Relaxed structures: NaSrLaF6

The amount of O in NaSrLaF6 was varied, by putting it in place of one F atom (next to 8 F, 1 La, 1 Na and 2 Sr) in cells of 27, 18 and 9 atoms. In each cell the atoms and the lattice relaxed.

NaSrLaF6 (P3), relaxed in r2SCAN:
{"group": "P3", "cell": {"a": 6.182, "c": 3.84}, "sites": [["F", "3d", 0.0763, 0.6983, 0.7373], ["F", "3d", 0.3909, 0.0946, 0.2235], ["La", "1c", "2/3", "1/3", 0.7221], ["Na", "1a", 0, 0, 0.9999], ["Sr", "1b", "1/3", "2/3", 0.2394]]}

O substituting for F (next to 8 F, 1 La, 1 Na and 2 Sr) in NaSrLaF6 (P3), 5.56% O, spin-polarized, relaxed in HSE06:
27
Lattice="3.128 5.3639 -3.8196 3.1295 -5.4027 -3.8732 -6.2689 -0.0181 -3.8557" pbc="T T T"
Na -0.032 -0.066 -11.477
F 1.405 -1.69 -8.739
F -2.156 -0.448 -8.711
F 0.75 2.016 -8.688
Na -0.013 -0.018 -7.706
F -0.628 -2.145 -6.862
F -1.551 1.655 -6.898
F -0.94 -4.887 -6.84
Sr -3.108 -1.861 -6.791
Sr 3.113 -1.84 -6.782
F 2.155 0.465 -6.848
F 4.721 1.554 -6.834
F -3.836 3.195 -6.812
Sr 0.031 3.592 -6.75
La 0.013 -3.608 -4.937
F 3.863 -3.384 -4.855
O -4.892 -1.653 -4.877
F 1.426 -1.67 -4.867
F -2.108 -0.391 -4.879
La 3.085 1.74 -4.922
La -3.139 1.772 -4.921
F 0.699 2.003 -4.863
F 0.974 4.956 -4.826
Na 0.001 -0.017 -3.85
F -0.632 -2.123 -3.001
F 2.167 0.454 -2.965
F -1.529 1.595 -2.981

O substituting for F (next to 8 F, 1 La, 1 Na and 2 Sr) in NaSrLaF6 (P3), 5.56% O, spin-polarized, relaxed in PBEsol:
27
Lattice="3.1041 5.3151 -3.7726 3.1095 -5.3661 -3.8397 -6.2289 -0.0208 -3.8186" pbc="T T T"
Na -0.026 -0.096 -11.366
F 1.398 -1.678 -8.658
F -2.149 -0.463 -8.62
F 0.748 1.992 -8.593
Na -0.02 -0.023 -7.634
F -0.941 -4.853 -6.778
F -0.625 -2.129 -6.794
F 2.13 0.449 -6.778
F 4.689 1.518 -6.758
F -1.543 1.653 -6.84
Sr -3.095 -1.863 -6.72
Sr 3.087 -1.833 -6.717
F -3.824 3.164 -6.739
Sr 0.03 3.566 -6.686
La 0.019 -3.585 -4.891
La 3.056 1.718 -4.871
La -3.124 1.762 -4.868
F 3.828 -3.364 -4.811
O -4.836 -1.688 -4.804
F 1.423 -1.658 -4.821
F -2.09 -0.389 -4.844
F 0.679 1.984 -4.815
F 0.969 4.905 -4.773
Na 0.001 -0.018 -3.811
F -0.618 -2.098 -2.968
F 2.139 0.434 -2.912
F -1.52 1.577 -2.949

O substituting for F (next to 8 F, 1 La, 1 Na and 2 Sr) in NaSrLaF6 (P3), 5.56% O, spin-polarized, relaxed in r2SCAN:
27
Lattice="3.1052 5.3247 -3.814 3.1127 -5.3682 -3.8694 -6.2275 -0.0151 -3.8496" pbc="T T T"
Na -0.03 -0.067 -11.452
F 1.404 -1.656 -8.73
F -2.121 -0.461 -8.701
F 0.726 1.994 -8.674
Na -0.013 -0.018 -7.695
F -0.61 -2.118 -6.853
F -1.534 1.633 -6.888
F -0.951 -4.852 -6.83
Sr -3.084 -1.849 -6.784
Sr 3.093 -1.83 -6.776
F 2.124 0.46 -6.841
F 4.696 1.527 -6.822
F -3.804 3.186 -6.802
Sr 0.029 3.568 -6.745
La 0.018 -3.583 -4.931
F 3.817 -3.373 -4.854
O -4.852 -1.625 -4.869
F 1.427 -1.636 -4.86
F -2.073 -0.405 -4.879
La 3.062 1.726 -4.916
La -3.119 1.76 -4.914
F 0.668 1.983 -4.857
F 0.985 4.907 -4.818
Na 0.003 -0.017 -3.84
F -0.616 -2.094 -2.996
F 2.134 0.445 -2.957
F -1.515 1.566 -2.978

O substituting for F (next to 8 F, 1 La, 1 Na and 2 Sr) in NaSrLaF6 (P3), 8.33% O, spin-polarized, relaxed in HSE06:
18
Lattice="6.2845 -0.0039 0.0095 -3.1455 5.3825 0.0311 0.0116 0.0507 7.705" pbc="T T T"
F 2.175 0.48 0.86
F 4.74 1.589 0.858
F 2.501 3.258 0.87
Sr 0.02 3.562 0.942
La 3.109 1.775 2.783
O -1.781 3.788 2.833
F 0.731 2.055 2.866
F 1.006 4.999 2.893
Na 6.263 0.038 3.914
F 4.748 1.713 4.685
F 2.209 0.542 4.755
F 2.483 3.282 4.766
Sr 0.043 3.637 4.818
La 3.163 1.842 6.646
F 0.752 2.077 6.716
F -1.693 3.775 6.714
F 1.018 5.039 6.711
Na -3.129 5.431 7.73

O substituting for F (next to 8 F, 1 La, 1 Na and 2 Sr) in NaSrLaF6 (P3), 8.33% O, spin-polarized, relaxed in PBEsol:
18
Lattice="6.2447 -0.0066 0.013 -3.128 5.3407 0.0405 0.016 0.0669 7.6223" pbc="T T T"
F 2.145 0.463 0.868
F 4.706 1.573 0.851
F 2.484 3.241 0.87
Sr 0.013 3.531 0.941
La 3.093 1.772 2.756
F 0.724 2.041 2.836
O -1.738 3.736 2.836
F 1.008 4.963 2.863
Na 6.237 0.037 3.873
F 4.721 1.718 4.633
F 2.192 0.552 4.712
F 2.468 3.273 4.722
Sr 0.041 3.627 4.763
La 3.14 1.844 6.581
F -1.678 3.765 6.643
F 1.012 5.012 6.647
F 0.744 2.079 6.651
Na 3.133 5.398 7.669

O substituting for F (next to 8 F, 1 La, 1 Na and 2 Sr) in NaSrLaF6 (P3), 8.33% O, spin-polarized, relaxed in r2SCAN:
18
Lattice="6.2428 -0.0096 0.0079 -3.1296 5.3484 0.033 0.0095 0.052 7.6937" pbc="T T T"
F 2.138 0.471 0.859
F 4.714 1.56 0.855
F 2.492 3.248 0.869
Sr 0.018 3.538 0.938
La 3.086 1.761 2.778
O -1.765 3.783 2.832
F 0.7 2.034 2.863
F 1.017 4.95 2.884
Na 6.22 0.037 3.92
F 4.718 1.685 4.679
F 2.173 0.537 4.751
F 2.473 3.271 4.756
Sr 0.036 3.614 4.804
La 3.138 1.827 6.636
F 0.722 2.057 6.702
F -1.68 3.775 6.704
F 1.024 4.989 6.7
Na -3.116 5.397 7.725

O substituting for F (next to 8 F, 1 La, 1 Na and 2 Sr) in NaSrLaF6 (P3), 16.7% O, spin-polarized, relaxed in HSE06:
9
Lattice="-0.0189 -0.0581 -3.8581 3.1879 -5.3657 -0.0672 -6.3654 0.0064 -0.0313" pbc="T T T"
Na 3.142 -5.414 -3.885
F 1.594 -3.745 -3.12
F -0.961 -4.93 -3.04
F -0.689 -2.174 -3.029
Sr -3.137 -1.843 -2.964
La -0.029 -3.615 -1.149
F -2.429 -3.359 -1.056
O -4.962 -1.622 -1.078
F -2.149 -0.4 -1.034

O substituting for F (next to 8 F, 1 La, 1 Na and 2 Sr) in NaSrLaF6 (P3), 16.7% O, spin-polarized, relaxed in PBEsol:
9
Lattice="-0.0263 -0.0778 -3.8134 3.1819 -5.3189 -0.0882 -6.3384 0.0152 -0.0433" pbc="T T T"
Na -0.041 -0.077 -3.775
F 1.577 -3.71 -3.121
F -0.977 -4.907 -3.012
F -0.697 -2.158 -3.011
Sr -3.134 -1.833 -2.949
La -0.031 -3.575 -1.158
F -2.417 -3.33 -1.062
O -4.906 -1.638 -1.059
F -2.135 -0.388 -1.04

O substituting for F (next to 8 F, 1 La, 1 Na and 2 Sr) in NaSrLaF6 (P3), 16.7% O, spin-polarized, relaxed in r2SCAN:
9
Lattice="-0.0203 -0.0636 -3.8505 3.1784 -5.3313 -0.0739 -6.3272 0.0178 -0.034" pbc="T T T"
Na 3.133 -5.382 -3.865
F 1.591 -3.734 -3.12
F -0.976 -4.903 -3.033
F -0.674 -2.151 -3.034
Sr -3.116 -1.828 -2.971
La -0.024 -3.588 -1.155
F -2.43 -3.339 -1.062
O -4.915 -1.584 -1.077
F -2.111 -0.404 -1.042
